Relaxed structures from a DFT study of Sn on Ga's site next to a vacancy of N in GaN (P63mc)

They can include metastable forms, forms that only their symmetry keeps from distorting, and reference structures, such as a clean host or a free molecule. Many lattices were held, and may come from another functional. Learned potentials proposed many of the starting structures, and made any amorphous part.

A supercell with the defect (77 Ga, 77 N and 1 Sn atoms), relaxed in r2SCAN:
155
Lattice="11.1438 -2.7574 5.1846 -1.592 -8.2721 10.3692 6.3679 -5.5148 -10.3692" pbc="T T T"
N 7.925 -6.416 -8.446
Ga 6.348 -7.346 -7.782
N 9.552 -7.211 -5.934
N 12.734 -7.351 -5.827
N 6.368 -7.345 -5.829
N 4.773 -4.594 -5.823
Ga 6.397 -9.18 -5.173
Ga 4.778 -6.433 -5.182
Ga 7.946 -6.386 -5.217
Ga 11.158 -6.385 -5.219
Ga 9.563 -8.971 -5.102
N 7.934 -6.382 -3.265
N 11.175 -6.382 -3.267
N 6.461 -9.206 -3.208
N 12.622 -9.226 -3.2
N 15.88 -9.195 -3.231
N 4.785 -6.447 -3.23
N 3.18 -3.695 -3.236
N 6.363 -3.678 -3.233
Ga 9.559 -7.385 -2.838
Ga 4.825 -10.12 -2.58
Sn 8.32 -10.137 -2.584
Ga 14.283 -10.113 -2.582
Ga 12.708 -7.364 -2.597
Ga 15.908 -7.353 -2.592
Ga 6.39 -7.343 -2.594
Ga 4.778 -4.603 -2.597
Ga 7.962 -4.576 -2.595
Ga 11.07 -10.246 -2.497
N 9.552 -7.408 -0.765
N 6.363 -12.87 -0.644
N 4.778 -10.11 -0.633
N 11.17 -10.129 -0.561
N 14.332 -10.114 -0.632
N 6.366 -7.354 -0.64
N 12.734 -7.362 -0.645
N 3.189 -7.347 -0.624
N 4.776 -4.594 -0.643
N 7.964 -4.601 -0.642
N 11.138 -4.602 -0.646
N 3.18 -1.836 -0.644
N 7.943 -10.119 -0.5
Ga 11.12 -6.458 -0.051
Ga 4.772 -11.95 0.002
Ga 7.956 -11.984 0.034
Ga 11.157 -11.976 0.03
Ga 14.343 -11.952 0.012
Ga 3.186 -9.19 0.002
Ga 6.346 -9.181 0.031
Ga 9.574 -9.187 0.046
Ga 12.754 -9.19 0.023
Ga 7.984 -6.457 -0.045
Ga 4.782 -6.424 0.009
Ga 14.319 -6.437 -0.004
Ga 3.184 -3.676 -0.007
Ga 6.37 -3.688 0.005
Ga 9.552 -3.681 -0.002
Ga 1.572 -0.924 -0.021
N 9.571 -14.69 1.927
N 11.129 -6.456 1.919
N 7.969 -6.438 1.928
N 3.183 -3.651 1.943
N 7.96 -11.955 1.973
N 11.163 -11.952 1.973
N 14.367 -11.956 1.966
N 4.764 -11.943 1.952
N 3.178 -9.191 1.954
N 6.356 -9.179 1.978
N 9.561 -9.187 1.985
N 12.75 -9.197 1.972
N 1.602 -6.406 1.97
N 4.776 -6.414 1.966
N 6.355 -3.68 1.96
N 9.541 -3.681 1.953
Ga 3.177 -1.792 2.526
Ga 6.356 -12.86 2.591
Ga 9.562 -12.862 2.596
Ga 12.759 -12.872 2.602
Ga 4.766 -10.106 2.6
Ga 7.956 -10.105 2.592
Ga 11.156 -10.111 2.607
Ga 14.341 -10.115 2.606
Ga 3.188 -7.352 2.589
Ga 12.727 -7.357 2.587
Ga 6.371 -7.337 2.595
Ga 9.548 -7.348 2.605
Ga 1.616 -4.567 2.626
Ga 4.751 -4.572 2.619
Ga 7.947 -4.6 2.59
Ga 11.122 -4.624 2.578
Ga 6.368 -1.839 2.588
N 14.325 -15.626 4.547
N 6.356 -12.825 4.535
N 9.566 -12.822 4.539
N 1.588 -10.113 4.543
N 4.772 -10.099 4.549
N 7.96 -10.09 4.545
N 3.191 -7.358 4.537
N 6.364 -7.331 4.547
N 12.733 -7.343 4.542
N 11.124 -4.604 4.535
N 12.741 -12.867 4.552
N 11.154 -10.092 4.558
N 9.549 -7.339 4.556
N 1.645 -4.559 4.602
N 4.719 -4.552 4.591
N 7.932 -4.588 4.553
Ga 12.731 -14.708 5.187
Ga 4.766 -11.934 5.186
Ga 7.96 -11.929 5.177
Ga 11.156 -11.93 5.19
Ga 3.179 -9.194 5.182
Ga 6.365 -9.177 5.181
Ga 9.553 -9.181 5.188
Ga 12.743 -9.175 5.196
Ga 1.599 -6.442 5.153
Ga 4.764 -6.416 5.183
Ga 7.954 -6.424 5.195
Ga 11.146 -6.433 5.197
Ga 6.331 -3.672 5.206
Ga 9.534 -3.679 5.182
N 12.721 -14.719 7.139
N 7.964 -11.937 7.13
N 11.153 -11.929 7.139
N 3.184 -9.242 7.133
N 6.378 -9.21 7.135
N 9.556 -9.178 7.142
N 1.575 -6.583 7.094
N 4.798 -6.521 7.13
N 7.963 -6.434 7.149
N 11.155 -6.43 7.153
Ga 12.728 -12.872 7.774
Ga 9.555 -12.844 7.771
Ga 1.582 -10.133 7.771
Ga 4.785 -10.126 7.776
Ga 7.971 -10.11 7.777
Ga 11.151 -10.095 7.771
Ga -0.027 -7.397 7.775
Ga 3.198 -7.427 7.771
Ga 6.395 -7.387 7.785
Ga 9.562 -7.344 7.788
N 4.787 -10.12 9.729
N 7.97 -10.112 9.732
N 11.143 -10.111 9.721
N 3.189 -7.356 9.727
N 6.384 -7.362 9.74
N 9.575 -7.346 9.746
Ga 11.138 -11.957 10.365
Ga 3.193 -9.199 10.355
Ga 6.377 -9.201 10.375
Ga 9.559 -9.19 10.372
N 11.124 -11.987 12.318
N 6.373 -9.193 12.326
N 9.554 -9.196 12.326
Ga 7.958 -10.115 12.964
